Relaxed structures from a DFT study of these cases:
- a 2-atom Cu cluster on α-cristobalite SiO2(101) with 4.9 single silanols per nm²
- a single Cu adatom on α-cristobalite SiO2(101) with 4.9 single silanols per nm²
- a 3-atom Cu cluster on α-cristobalite SiO2(101) with 4.9 single silanols per nm²
- a 4-atom Cu cluster on α-cristobalite SiO2(101) with 4.9 single silanols per nm²
- a 5-atom Cu cluster on α-cristobalite SiO2(101) with 4.9 single silanols per nm²
- a 6-atom Cu cluster on α-cristobalite SiO2(101) with 4.9 single silanols per nm²

They can include metastable forms and reference structures, such as a clean host or a free molecule. Learned potentials proposed many of the starting structures, and made any amorphous part.

A slab (Cu5H16O64Si32, net moment 1 μB), relaxed in r2SCAN+rVV10 with the first 40 atoms held:
117
Lattice="12.8567 0 0 -2.0524 12.6918 0 0 0 26.8" pbc="T T F"
H 7.08 2.814 2
H 3.353 5.987 2
H -0.375 9.16 2
H 8.755 12.333 2
H 1.73 0.184 2.474
H 10.859 3.357 2.474
H 7.132 6.53 2.474
H 3.405 9.703 2.474
O 5.86 1.102 3.332
O 2.133 4.275 3.332
O 11.262 7.448 3.332
O 7.535 10.621 3.332
Si 6.589 2.542 3.355
Si 2.862 5.715 3.355
Si -0.866 8.888 3.355
Si 8.264 12.061 3.355
Si 2.254 0.294 3.843
O 9.267 0.518 3.774
Si 11.383 3.467 3.843
O 5.539 3.691 3.774
Si 7.656 6.64 3.843
O 1.812 6.864 3.774
Si 3.929 9.813 3.843
O 10.941 10.037 3.774
O 0 2.816 3.898
O 9.129 5.989 3.898
O 5.402 9.162 3.898
O 1.675 12.335 3.898
Si 5.232 0.017 4.345
O 2.383 1.84 4.29
Si 1.505 3.19 4.345
O 11.512 5.013 4.29
Si 10.634 6.363 4.345
O 7.785 8.186 4.29
Si 6.907 9.536 4.345
O 4.058 11.359 4.29
O 7.806 2.578 4.414
O 4.078 5.75 4.414
O 0.351 8.923 4.414
O 9.48 12.096 4.414
Si 9.106 1.717 4.848
Si 5.377 4.89 4.849
Si 10.778 11.239 4.846
O 10.404 2.679 4.865
O 6.678 5.85 4.867
Si 1.646 8.065 4.856
O 2.956 9.014 4.867
O -0.773 12.19 4.866
O 5.273 0.646 5.83
O 1.541 3.835 5.825
O 10.651 7.013 5.823
O 6.919 10.151 5.841
O 8.936 1.112 6.336
O 5.196 4.285 6.335
O 10.554 10.663 6.335
O 1.424 7.516 6.361
O 0.115 2.147 7.226
Si 4.652 0.405 7.297
Si 0.899 3.562 7.278
O 9.225 5.385 7.29
Si 10.018 6.798 7.287
Si 6.313 9.966 7.322
O 1.855 11.659 7.316
O 5.472 8.58 7.383
O 3.596 1.586 7.615
O -0.126 4.76 7.638
O 9.018 8.006 7.651
O 5.324 11.19 7.667
Si 9.473 1.346 7.847
Si -1.716 10.857 7.83
Si 5.7 4.496 7.859
Si 1.945 7.678 7.887
O -0.256 10.188 7.935
O 3.419 7.025 8.018
O 10.933 0.698 8.072
O 9.622 2.93 8.144
O 7.184 3.884 8.063
O 5.819 6.077 8.188
O -1.555 12.42 8.213
Si 12.476 1.08 8.347
Si 8.727 4.251 8.323
O 2.089 9.22 8.348
O 5.828 0.477 8.406
O 2.058 3.549 8.406
O 11.203 6.791 8.386
Si 4.941 7.414 8.356
O 7.495 9.963 8.419
Si 1.245 10.602 8.387
O 8.422 0.649 8.848
Si 3.401 2.711 8.77
O 4.659 3.726 8.817
Si -0.358 5.902 8.763
Si 8.834 9.142 8.801
O 10.124 10.117 8.844
Si 5.106 12.33 8.8
O 0.936 6.865 8.858
O -0.195 1.732 9.826
O 8.904 4.806 9.869
O 5.131 7.858 9.938
O 1.318 11.2 9.888
H 1.23 12.148 10.041
H 0.677 1.649 10.229
O 3.154 1.935 10.173
H 9.808 4.888 10.214
O -0.774 5.222 10.185
H 5.026 8.78 10.21
O 4.923 11.544 10.207
O 8.585 8.486 10.258
H -0.279 4.454 10.486
H 9.334 8.356 10.842
H 3.698 2.179 10.961
H 4.71 12.072 10.986
Cu 7.258 4.608 11.068
Cu 5.608 6.282 11.146
Cu 6.541 2.362 11.646
Cu 5.244 4.245 12.143
Cu 4.645 2.171 12.961

A slab (Cu5H16O64Si32, net moment 1 μB), relaxed in r2SCAN+rVV10 with the first 40 atoms held:
117
Lattice="12.8567 0 0 -2.0524 12.6918 0 0 0 26.8" pbc="T T F"
H 7.08 2.814 2
H 3.353 5.987 2
H -0.375 9.16 2
H 8.755 12.333 2
H 1.73 0.184 2.474
H 10.859 3.357 2.474
H 7.132 6.53 2.474
H 3.405 9.703 2.474
O 5.86 1.102 3.332
O 2.133 4.275 3.332
O 11.262 7.448 3.332
O 7.535 10.621 3.332
Si 6.589 2.542 3.355
Si 2.862 5.715 3.355
Si -0.866 8.888 3.355
Si 8.264 12.061 3.355
Si 2.254 0.294 3.843
O 9.267 0.518 3.774
Si 11.383 3.467 3.843
O 5.539 3.691 3.774
Si 7.656 6.64 3.843
O 1.812 6.864 3.774
Si 3.929 9.813 3.843
O 10.941 10.037 3.774
O 0 2.816 3.898
O 9.129 5.989 3.898
O 5.402 9.162 3.898
O 1.675 12.335 3.898
Si 5.232 0.017 4.345
O 2.383 1.84 4.29
Si 1.505 3.19 4.345
O 11.512 5.013 4.29
Si 10.634 6.363 4.345
O 7.785 8.186 4.29
Si 6.907 9.536 4.345
O 4.058 11.359 4.29
O 7.806 2.578 4.414
O 4.078 5.75 4.414
O 0.351 8.923 4.414
O 9.48 12.096 4.414
Si 10.775 11.235 4.846
Si 9.112 1.723 4.852
O 10.41 2.679 4.863
Si 5.373 4.892 4.854
O 6.68 5.841 4.865
Si 1.652 8.066 4.851
O 2.952 9.025 4.863
O -0.776 12.189 4.867
O 5.256 0.628 5.839
O 1.505 3.843 5.821
O 10.681 6.985 5.831
O 6.922 10.181 5.825
O 5.133 4.325 6.347
O 1.475 7.494 6.349
O 10.534 10.63 6.323
O 8.976 1.155 6.358
O 9.236 5.306 7.239
O 5.558 8.433 7.22
Si 4.615 0.382 7.296
O 0.165 2.136 7.275
Si 0.888 3.592 7.287
Si 10.031 6.715 7.281
Si 6.297 9.871 7.276
O 1.751 11.675 7.293
O 3.614 1.594 7.646
O 9.005 7.921 7.606
O -0.158 4.748 7.684
O 5.23 11.024 7.674
Si 11.071 10.787 7.837
Si 9.451 1.359 7.895
Si 5.684 4.482 7.863
Si 1.972 7.68 7.879
O 7.15 3.824 7.965
O -0.318 10.132 7.976
O 3.451 7.073 8.089
O 10.933 0.765 8.166
O -1.62 12.354 8.207
O 9.521 2.911 8.32
Si 8.655 4.277 8.349
O 5.82 6.034 8.292
O 2.081 9.243 8.293
Si 1.188 10.585 8.346
O 5.794 0.369 8.406
Si 12.5 1.054 8.354
O 2.088 3.624 8.365
O 11.179 6.726 8.417
Si 4.998 7.421 8.365
O 7.469 9.913 8.386
Si 5.078 12.224 8.742
O 8.405 0.508 8.78
Si 3.378 2.745 8.762
Si -0.339 5.903 8.825
O 0.933 6.901 8.826
Si 8.776 9.033 8.76
O 10.051 10.032 8.837
O 4.679 3.693 8.859
O 8.76 5.071 9.759
O 5.189 8.145 9.815
O 1.296 11.309 9.803
O -0.024 1.652 9.861
H 0.918 1.765 10.097
O 2.943 2.059 10.178
H 6.076 8.091 10.196
O 8.429 8.31 10.172
O -0.426 5.306 10.316
H 8.765 7.414 10.302
O 4.914 11.594 10.259
H 4.885 10.632 10.361
H 3.479 1.336 10.517
H 8.694 4.538 10.59
H 11.67 4.785 10.624
H 1.101 10.782 10.582
Cu 11.473 2.284 11.173
Cu 7.538 0.327 11.616
Cu 9.58 1.29 12.06
Cu 7.685 2.598 12.134
Cu 9.86 3.579 12.21

A slab (Cu5H16O64Si32, net moment 1 μB), relaxed in r2SCAN+rVV10 with the first 40 atoms held:
117
Lattice="12.8567 0 0 -2.0524 12.6918 0 0 0 26.8" pbc="T T F"
H 7.08 2.814 2
H 3.353 5.987 2
H -0.375 9.16 2
H 8.755 12.333 2
H 1.73 0.184 2.474
H 10.859 3.357 2.474
H 7.132 6.53 2.474
H 3.405 9.703 2.474
O 5.86 1.102 3.332
O 2.133 4.275 3.332
O 11.262 7.448 3.332
O 7.535 10.621 3.332
Si 6.589 2.542 3.355
Si 2.862 5.715 3.355
Si -0.866 8.888 3.355
Si 8.264 12.061 3.355
Si 2.254 0.294 3.843
O 9.267 0.518 3.774
Si 11.383 3.467 3.843
O 5.539 3.691 3.774
Si 7.656 6.64 3.843
O 1.812 6.864 3.774
Si 3.929 9.813 3.843
O 10.941 10.037 3.774
O 0 2.816 3.898
O 9.129 5.989 3.898
O 5.402 9.162 3.898
O 1.675 12.335 3.898
Si 5.232 0.017 4.345
O 2.383 1.84 4.29
Si 1.505 3.19 4.345
O 11.512 5.013 4.29
Si 10.634 6.363 4.345
O 7.785 8.186 4.29
Si 6.907 9.536 4.345
O 4.058 11.359 4.29
O 7.806 2.578 4.414
O 4.078 5.75 4.414
O 0.351 8.923 4.414
O 9.48 12.096 4.414
Si 9.101 1.718 4.849
Si 1.649 8.063 4.849
O 10.407 2.669 4.865
Si 5.378 4.892 4.851
O 6.679 5.851 4.863
O 2.951 9.021 4.866
Si 10.784 11.241 4.852
O -0.771 12.195 4.863
O 5.244 0.653 5.831
O 1.554 3.815 5.83
O 10.627 7.006 5.829
O 6.926 10.176 5.823
O 8.864 1.129 6.333
O 5.195 4.31 6.343
O 1.443 7.473 6.339
O 10.633 10.675 6.359
O 0.117 2.133 7.23
O 5.484 8.484 7.235
Si 4.621 0.403 7.294
Si 0.911 3.544 7.283
O 9.288 5.274 7.265
Si 10.025 6.711 7.297
Si 6.272 9.895 7.263
O 1.817 11.652 7.274
O -0.11 4.751 7.615
O 5.241 11.082 7.632
O 3.595 1.575 7.689
O 8.963 7.868 7.709
Si 9.43 1.3 7.84
O 10.892 0.635 7.946
Si 5.716 4.493 7.866
Si 1.969 7.627 7.861
Si -1.742 10.876 7.893
O 3.443 7.002 8.035
O 7.186 3.858 8.052
O -0.267 10.257 8.147
O 2.114 9.198 8.247
Si 12.393 1.102 8.338
O 9.567 2.85 8.252
O 5.847 6.059 8.255
Si 4.976 7.407 8.344
O -1.645 12.428 8.315
O 5.807 0.388 8.395
O 2.062 3.546 8.415
Si 8.723 4.224 8.374
O 11.22 6.759 8.38
O 7.45 9.906 8.368
Si 1.29 10.574 8.351
O 8.419 0.512 8.836
Si 3.404 2.733 8.827
O 4.676 3.729 8.825
Si -0.34 5.87 8.765
O 0.941 6.863 8.841
Si 8.784 9.087 8.75
O 10.07 10.044 8.8
Si 5.082 12.237 8.752
O 12.487 1.902 9.743
O 5.24 8.012 9.833
O 8.848 4.865 9.855
O 1.563 11.197 9.866
H 4.914 8.892 10.044
H 2.487 11.341 10.124
H 9.732 4.969 10.227
O -0.688 5.158 10.18
O 4.808 11.473 10.176
O 3.318 2.125 10.315
H -0.359 4.262 10.318
O 8.592 8.544 10.3
H 7.823 7.982 10.468
H 12.397 1.386 10.583
H 2.53 1.656 10.634
H 5.282 11.779 10.954
Cu 0.196 11.854 11.172
Cu 9.07 10.076 11.573
Cu -1.716 10.939 12.091
Cu 9.295 12.324 12.137
Cu 0.708 0.521 12.245

A slab (Cu5H16O64Si32, net moment 1 μB), relaxed in r2SCAN+rVV10 with the first 40 atoms held:
117
Lattice="12.8567 0 0 -2.0524 12.6918 0 0 0 26.8" pbc="T T F"
H 7.08 2.814 2
H 3.353 5.987 2
H -0.375 9.16 2
H 8.755 12.333 2
H 1.73 0.184 2.474
H 10.859 3.357 2.474
H 7.132 6.53 2.474
H 3.405 9.703 2.474
O 5.86 1.102 3.332
O 2.133 4.275 3.332
O 11.262 7.448 3.332
O 7.535 10.621 3.332
Si 6.589 2.542 3.355
Si 2.862 5.715 3.355
Si -0.866 8.888 3.355
Si 8.264 12.061 3.355
Si 2.254 0.294 3.843
O 9.267 0.518 3.774
Si 11.383 3.467 3.843
O 5.539 3.691 3.774
Si 7.656 6.64 3.843
O 1.812 6.864 3.774
Si 3.929 9.813 3.843
O 10.941 10.037 3.774
O 0 2.816 3.898
O 9.129 5.989 3.898
O 5.402 9.162 3.898
O 1.675 12.335 3.898
Si 5.232 0.017 4.345
O 2.383 1.84 4.29
Si 1.505 3.19 4.345
O 11.512 5.013 4.29
Si 10.634 6.363 4.345
O 7.785 8.186 4.29
Si 6.907 9.536 4.345
O 4.058 11.359 4.29
O 7.806 2.578 4.414
O 4.078 5.75 4.414
O 0.351 8.923 4.414
O 9.48 12.096 4.414
Si 9.101 1.716 4.842
Si 5.378 4.896 4.836
O 10.405 2.674 4.866
O 6.684 5.845 4.866
Si 1.649 8.064 4.855
O 2.953 9.018 4.864
Si 10.781 11.24 4.856
O -0.774 12.196 4.862
O 5.257 0.665 5.822
O 1.552 3.796 5.847
O 10.645 6.99 5.833
O 6.926 10.176 5.825
O 8.877 1.1 6.313
O 5.173 4.301 6.319
O 1.451 7.48 6.348
O 10.612 10.685 6.364
Si 4.647 0.38 7.283
O 0.121 2.144 7.291
Si 0.918 3.547 7.31
Si 10.061 6.792 7.32
O 5.538 8.516 7.296
Si 6.295 9.942 7.292
O 1.831 11.648 7.252
O 9.294 5.367 7.389
O 5.269 11.135 7.639
O 3.608 1.569 7.66
O -0.076 4.765 7.664
O 9.047 7.989 7.679
Si 9.434 1.285 7.817
Si 5.739 4.532 7.81
Si 2.005 7.657 7.864
Si -1.72 10.887 7.887
O 10.894 0.619 7.962
O 7.196 3.851 7.963
O 3.475 7.009 8.005
O 9.61 2.864 8.138
O -0.252 10.253 8.085
O 5.896 6.084 8.188
Si 8.724 4.191 8.324
O 2.127 9.218 8.253
O -1.607 12.444 8.303
O 5.818 0.426 8.388
Si 12.388 1.084 8.365
O 11.27 6.82 8.389
Si 4.996 7.422 8.364
O 7.485 9.971 8.386
Si 1.297 10.597 8.373
O 2.078 3.513 8.454
Si 3.466 2.747 8.75
O 8.412 0.562 8.826
O 4.696 3.785 8.794
Si -0.303 5.917 8.783
Si 8.81 9.15 8.791
Si 5.083 12.261 8.797
O 0.997 6.873 8.859
O 10.102 10.116 8.86
O 12.464 1.812 9.816
O 1.475 11.262 9.846
O 8.765 4.641 9.919
O 5.049 7.974 9.877
O -0.703 5.245 10.209
O 8.47 8.524 10.25
H 2.354 11.203 10.243
O 4.829 11.506 10.2
O 3.553 2.134 10.283
H 9.651 4.711 10.31
H 5.886 8.263 10.254
H 3.1 1.303 10.471
H 11.778 1.607 10.476
H -0.256 4.433 10.466
H 9.18 8.159 10.781
Cu 5.515 2.316 10.995
Cu 7.703 3.195 10.972
H 5.203 11.909 11.018
Cu 9.491 1.7 11.735
Cu 7.214 1.267 12.134
Cu 6.755 12.432 12.754

A slab (Cu5H16O64Si32, net moment 1 μB), relaxed in r2SCAN+rVV10 with the first 40 atoms held:
117
Lattice="12.8567 0 0 -2.0524 12.6918 0 0 0 26.8" pbc="T T F"
H 7.08 2.814 2
H 3.353 5.987 2
H -0.375 9.16 2
H 8.755 12.333 2
H 1.73 0.184 2.474
H 10.859 3.357 2.474
H 7.132 6.53 2.474
H 3.405 9.703 2.474
O 5.86 1.102 3.332
O 2.133 4.275 3.332
O 11.262 7.448 3.332
O 7.535 10.621 3.332
Si 6.589 2.542 3.355
Si 2.862 5.715 3.355
Si -0.866 8.888 3.355
Si 8.264 12.061 3.355
Si 2.254 0.294 3.843
O 9.267 0.518 3.774
Si 11.383 3.467 3.843
O 5.539 3.691 3.774
Si 7.656 6.64 3.843
O 1.812 6.864 3.774
Si 3.929 9.813 3.843
O 10.941 10.037 3.774
O 0 2.816 3.898
O 9.129 5.989 3.898
O 5.402 9.162 3.898
O 1.675 12.335 3.898
Si 5.232 0.017 4.345
O 2.383 1.84 4.29
Si 1.505 3.19 4.345
O 11.512 5.013 4.29
Si 10.634 6.363 4.345
O 7.785 8.186 4.29
Si 6.907 9.536 4.345
O 4.058 11.359 4.29
O 7.806 2.578 4.414
O 4.078 5.75 4.414
O 0.351 8.923 4.414
O 9.48 12.096 4.414
Si 9.107 1.718 4.847
Si 5.378 4.89 4.848
Si 10.778 11.24 4.845
O 10.405 2.679 4.863
O 6.678 5.851 4.865
Si 1.647 8.066 4.855
O 2.957 9.014 4.866
O -0.773 12.19 4.864
O 5.272 0.644 5.829
O 1.541 3.835 5.824
O 10.65 7.013 5.822
O 6.915 10.146 5.842
O 8.94 1.114 6.335
O 5.198 4.286 6.333
O 10.553 10.665 6.333
O 1.427 7.519 6.36
O 0.114 2.148 7.224
Si 4.65 0.405 7.296
Si 0.898 3.562 7.275
O 9.224 5.389 7.286
Si 10.017 6.801 7.285
Si 6.312 9.969 7.325
O 1.855 11.659 7.314
O 5.469 8.584 7.393
O 3.594 1.586 7.612
O -0.125 4.76 7.635
O 9.019 8.008 7.649
O 5.326 11.193 7.67
Si 9.471 1.346 7.847
Si -1.72 10.858 7.828
Si 5.698 4.493 7.858
Si 1.939 7.68 7.889
O -0.259 10.194 7.934
O 3.413 7.031 8.024
O 10.932 0.704 8.077
O 9.618 2.929 8.146
O 7.183 3.885 8.062
O 5.811 6.074 8.186
O -1.563 12.42 8.214
Si 12.476 1.084 8.346
Si 8.726 4.253 8.315
O 5.827 0.477 8.403
O 2.057 3.548 8.401
O 11.202 6.79 8.383
Si 4.938 7.411 8.356
O 2.079 9.222 8.352
O 7.496 9.962 8.42
Si 1.241 10.607 8.387
O 8.419 0.65 8.846
Si 3.398 2.709 8.767
O 4.656 3.722 8.813
Si -0.362 5.898 8.761
Si 8.834 9.141 8.802
O 10.121 10.119 8.842
Si 5.103 12.332 8.802
O 0.928 6.865 8.855
O -0.194 1.734 9.826
O 8.91 4.811 9.86
O 5.13 7.847 9.94
O 1.311 11.206 9.886
H 1.222 12.153 10.036
H 0.682 1.655 10.223
O 3.148 1.934 10.17
H 9.816 4.89 10.199
O -0.775 5.217 10.183
H 5.031 8.767 10.217
O 4.923 11.55 10.21
O 8.586 8.489 10.259
H -0.29 4.439 10.473
H 9.336 8.347 10.838
H 3.698 2.171 10.958
H 4.7 12.08 10.985
Cu 7.276 4.616 11.069
Cu 5.613 6.274 11.148
Cu 6.574 2.364 11.609
Cu 5.263 4.229 12.135
Cu 4.684 2.139 12.924

A slab (Cu5H16O64Si32, net moment 1 μB), relaxed in PBEsol with the first 40 atoms held:
117
Lattice="12.8567 0 0 -2.0524 12.6918 0 0 0 26.8" pbc="T T F"
H 7.08 2.814 2
H 3.353 5.987 2
H -0.375 9.16 2
H 8.755 12.333 2
H 1.73 0.184 2.474
H 10.859 3.357 2.474
H 7.132 6.53 2.474
H 3.405 9.703 2.474
O 5.86 1.102 3.332
O 2.133 4.275 3.332
O 11.262 7.448 3.332
O 7.535 10.621 3.332
Si 6.589 2.542 3.355
Si 2.862 5.715 3.355
Si -0.866 8.888 3.355
Si 8.264 12.061 3.355
Si 2.254 0.294 3.843
O 9.267 0.518 3.774
Si 11.383 3.467 3.843
O 5.539 3.691 3.774
Si 7.656 6.64 3.843
O 1.812 6.864 3.774
Si 3.929 9.813 3.843
O 10.941 10.037 3.774
O 0 2.816 3.898
O 9.129 5.989 3.898
O 5.402 9.162 3.898
O 1.675 12.335 3.898
Si 5.232 0.017 4.345
O 2.383 1.84 4.29
Si 1.505 3.19 4.345
O 11.512 5.013 4.29
Si 10.634 6.363 4.345
O 7.785 8.186 4.29
Si 6.907 9.536 4.345
O 4.058 11.359 4.29
O 7.806 2.578 4.414
O 4.078 5.75 4.414
O 0.351 8.923 4.414
O 9.48 12.096 4.414
Si 9.116 1.724 4.864
O 10.417 2.683 4.879
Si 5.374 4.89 4.869
O 6.687 5.84 4.881
Si 1.656 8.066 4.867
O 2.958 9.029 4.879
Si 10.776 11.233 4.861
O -0.769 12.188 4.885
O 1.493 3.847 5.828
O 10.693 6.971 5.844
O 6.911 10.181 5.836
O 5.269 0.615 5.854
O 10.521 10.635 6.347
O 8.99 1.173 6.386
O 5.123 4.328 6.372
O 1.497 7.515 6.383
O 5.546 8.428 7.248
Si 4.615 0.375 7.312
O 0.177 2.129 7.308
Si 0.882 3.6 7.306
O 9.204 5.313 7.262
Si 10.029 6.711 7.296
Si 6.291 9.87 7.298
O 1.726 11.677 7.315
O 3.611 1.601 7.636
O 9.001 7.934 7.585
O -0.176 4.75 7.714
O 5.223 11.027 7.712
Si 9.454 1.388 7.934
Si 5.665 4.479 7.902
Si 1.964 7.703 7.933
Si 11.048 10.781 7.876
O 7.134 3.815 8.006
O -0.336 10.12 8.013
O 10.934 0.789 8.237
O 3.445 7.1 8.191
O 5.808 6.03 8.346
O -1.633 12.346 8.265
Si 12.511 1.067 8.416
O 9.522 2.939 8.38
O 2.097 3.662 8.377
Si 8.634 4.299 8.403
Si 5.006 7.437 8.433
O 2.072 9.266 8.373
O 7.469 9.926 8.412
Si 1.162 10.604 8.395
O 5.777 0.363 8.45
O 11.16 6.727 8.455
O 8.396 0.534 8.813
Si 3.359 2.735 8.771
Si 8.761 9.008 8.777
Si 5.079 12.232 8.785
O 4.669 3.676 8.912
Si -0.353 5.899 8.873
O 0.913 6.915 8.866
O 10.039 10.012 8.891
O 8.72 5.11 9.815
O 1.248 11.368 9.844
O 0.047 1.662 9.918
O 5.267 8.166 9.877
H 1.021 1.789 10.102
O 2.865 1.996 10.159
H 8.649 7.288 10.218
H 6.2 8.125 10.182
O 8.373 8.229 10.161
O 4.938 11.619 10.323
H 3.29 1.143 10.371
O -0.421 5.318 10.374
H 4.982 10.647 10.429
H 1.089 10.829 10.634
H 8.774 4.549 10.654
H 11.7 4.741 10.699
Cu 11.588 2.324 11.217
Cu 7.707 0.299 11.64
Cu 9.716 1.309 12.137
Cu 7.803 2.582 12.174
Cu 9.945 3.62 12.194

A slab (Cu5H16O64Si32, net moment 1 μB), relaxed in rev-vdW-DF2 with the first 40 atoms held:
117
Lattice="12.8567 0 0 -2.0524 12.6918 0 0 0 26.8" pbc="T T F"
H 7.08 2.814 2
H 3.353 5.987 2
H -0.375 9.16 2
H 8.755 12.333 2
H 1.73 0.184 2.474
H 10.859 3.357 2.474
H 7.132 6.53 2.474
H 3.405 9.703 2.474
O 5.86 1.102 3.332
O 2.133 4.275 3.332
O 11.262 7.448 3.332
O 7.535 10.621 3.332
Si 6.589 2.542 3.355
Si 2.862 5.715 3.355
Si -0.866 8.888 3.355
Si 8.264 12.061 3.355
Si 2.254 0.294 3.843
O 9.267 0.518 3.774
Si 11.383 3.467 3.843
O 5.539 3.691 3.774
Si 7.656 6.64 3.843
O 1.812 6.864 3.774
Si 3.929 9.813 3.843
O 10.941 10.037 3.774
O 0 2.816 3.898
O 9.129 5.989 3.898
O 5.402 9.162 3.898
O 1.675 12.335 3.898
Si 5.232 0.017 4.345
O 2.383 1.84 4.29
Si 1.505 3.19 4.345
O 11.512 5.013 4.29
Si 10.634 6.363 4.345
O 7.785 8.186 4.29
Si 6.907 9.536 4.345
O 4.058 11.359 4.29
O 7.806 2.578 4.414
O 4.078 5.75 4.414
O 0.351 8.923 4.414
O 9.48 12.096 4.414
Si 9.113 1.719 4.871
O 10.418 2.68 4.89
Si 5.374 4.888 4.873
O 6.689 5.842 4.891
Si 1.653 8.062 4.87
O 2.96 9.027 4.89
Si 10.776 11.23 4.866
O -0.768 12.189 4.894
O 1.499 3.849 5.833
O 10.687 6.988 5.843
O 6.924 10.188 5.836
O 5.261 0.634 5.851
O 10.522 10.617 6.349
O 8.966 1.142 6.384
O 5.123 4.313 6.374
O 1.47 7.483 6.376
O 5.566 8.42 7.244
Si 4.611 0.383 7.314
O 0.175 2.12 7.305
Si 0.883 3.595 7.31
O 9.236 5.293 7.26
Si 10.029 6.715 7.3
Si 6.296 9.874 7.296
O 1.75 11.662 7.312
O 8.982 7.92 7.615
O 3.589 1.594 7.658
O -0.184 4.745 7.714
O 5.209 11.024 7.69
Si 9.459 1.338 7.929
Si 5.694 4.46 7.897
Si 1.983 7.665 7.913
Si 11.079 10.762 7.871
O 7.161 3.779 7.985
O -0.306 10.085 7.991
O 3.464 7.033 8.12
O 10.942 0.717 8.193
O 5.856 6.017 8.335
O 2.118 9.234 8.338
O -1.586 12.333 8.252
O 5.785 0.387 8.444
Si 12.513 1.033 8.397
O 9.558 2.896 8.369
O 2.091 3.655 8.396
Si 8.666 4.259 8.386
Si 5.014 7.405 8.406
O 7.47 9.938 8.42
Si 1.197 10.569 8.381
O 11.17 6.745 8.457
O 8.407 0.499 8.836
Si 3.366 2.741 8.796
Si 8.764 9.022 8.796
Si 5.067 12.217 8.784
O 4.688 3.674 8.913
Si -0.35 5.901 8.873
O 0.937 6.897 8.876
O 10.061 10.009 8.892
O 8.754 5.058 9.808
O 1.281 11.306 9.847
O -0.022 1.632 9.918
O 5.198 8.135 9.868
H 0.934 1.752 10.149
O 2.904 2.039 10.213
H 6.1 8.086 10.243
O 8.392 8.276 10.205
H 8.709 7.358 10.311
O 4.883 11.568 10.303
O -0.429 5.312 10.377
H 4.88 10.594 10.391
H 3.415 1.272 10.525
H 8.75 4.513 10.647
H 1.108 10.761 10.631
H 11.675 4.763 10.689
Cu 11.487 2.224 11.298
Cu 7.512 0.263 11.75
Cu 9.582 1.223 12.225
Cu 7.658 2.562 12.283
Cu 9.864 3.559 12.333

A slab (Cu5H16O64Si32, net moment 1 μB), relaxed in PBEsol with the first 40 atoms held:
117
Lattice="12.8567 0 0 -2.0524 12.6918 0 0 0 26.8" pbc="T T F"
H 7.08 2.814 2
H 3.353 5.987 2
H -0.375 9.16 2
H 8.755 12.333 2
H 1.73 0.184 2.474
H 10.859 3.357 2.474
H 7.132 6.53 2.474
H 3.405 9.703 2.474
O 5.86 1.102 3.332
O 2.133 4.275 3.332
O 11.262 7.448 3.332
O 7.535 10.621 3.332
Si 6.589 2.542 3.355
Si 2.862 5.715 3.355
Si -0.866 8.888 3.355
Si 8.264 12.061 3.355
Si 2.254 0.294 3.843
O 9.267 0.518 3.774
Si 11.383 3.467 3.843
O 5.539 3.691 3.774
Si 7.656 6.64 3.843
O 1.812 6.864 3.774
Si 3.929 9.813 3.843
O 10.941 10.037 3.774
O 0 2.816 3.898
O 9.129 5.989 3.898
O 5.402 9.162 3.898
O 1.675 12.335 3.898
Si 5.232 0.017 4.345
O 2.383 1.84 4.29
Si 1.505 3.19 4.345
O 11.512 5.013 4.29
Si 10.634 6.363 4.345
O 7.785 8.186 4.29
Si 6.907 9.536 4.345
O 4.058 11.359 4.29
O 7.806 2.578 4.414
O 4.078 5.75 4.414
O 0.351 8.923 4.414
O 9.48 12.096 4.414
Si 5.381 4.895 4.848
Si 9.103 1.715 4.853
O 10.411 2.674 4.883
O 6.69 5.848 4.882
Si 1.653 8.062 4.872
O 2.959 9.02 4.88
Si 10.785 11.24 4.873
O -0.767 12.198 4.878
O 5.257 0.667 5.829
O 10.645 6.984 5.846
O 6.914 10.178 5.835
O 1.562 3.778 5.863
O 8.858 1.099 6.329
O 5.178 4.299 6.339
O 1.461 7.488 6.38
O 10.627 10.712 6.404
Si 4.647 0.381 7.297
O 0.114 2.137 7.334
Si 0.928 3.536 7.334
Si 10.061 6.787 7.341
O 5.521 8.517 7.322
Si 6.286 9.945 7.312
O 1.83 11.643 7.274
O 9.285 5.362 7.418
O 3.599 1.573 7.671
O -0.068 4.77 7.662
O 9.042 7.988 7.699
O 5.255 11.138 7.679
Si 9.422 1.282 7.837
Si 5.74 4.54 7.839
Si 1.999 7.662 7.913
Si -1.726 10.909 7.946
O 10.881 0.597 7.971
O 7.194 3.842 8.017
O 3.472 7.012 8.085
O 9.623 2.863 8.166
O 5.911 6.094 8.219
O -0.253 10.282 8.178
O 2.12 9.224 8.319
O 5.816 0.453 8.408
Si 12.354 1.101 8.426
Si 8.727 4.188 8.373
O 11.271 6.822 8.419
Si 5.002 7.432 8.42
O 7.484 9.99 8.405
Si 1.307 10.62 8.437
O -1.625 12.462 8.408
O 2.075 3.508 8.501
Si 3.473 2.74 8.784
O 4.69 3.803 8.834
Si -0.308 5.897 8.81
Si 8.799 9.146 8.82
Si 5.07 12.27 8.839
O 8.411 0.567 8.871
O 0.987 6.869 8.911
O 10.096 10.112 8.91
O 12.362 1.865 9.871
O 5.107 7.981 9.939
O 1.54 11.309 9.9
O 8.803 4.637 9.979
O -0.724 5.179 10.219
H 2.456 11.264 10.248
O 3.586 2.109 10.319
H 9.718 4.684 10.339
H 5.987 8.219 10.283
O 8.412 8.525 10.279
O 4.778 11.544 10.26
H -0.362 4.285 10.371
H 3.23 1.21 10.461
H 11.637 1.648 10.508
H 9.092 8.052 10.781
Cu 5.529 2.364 11.022
Cu 7.738 3.21 11.015
H 5.169 11.977 11.079
Cu 9.477 1.696 11.795
Cu 7.194 1.285 12.169
Cu 6.7 12.418 12.782
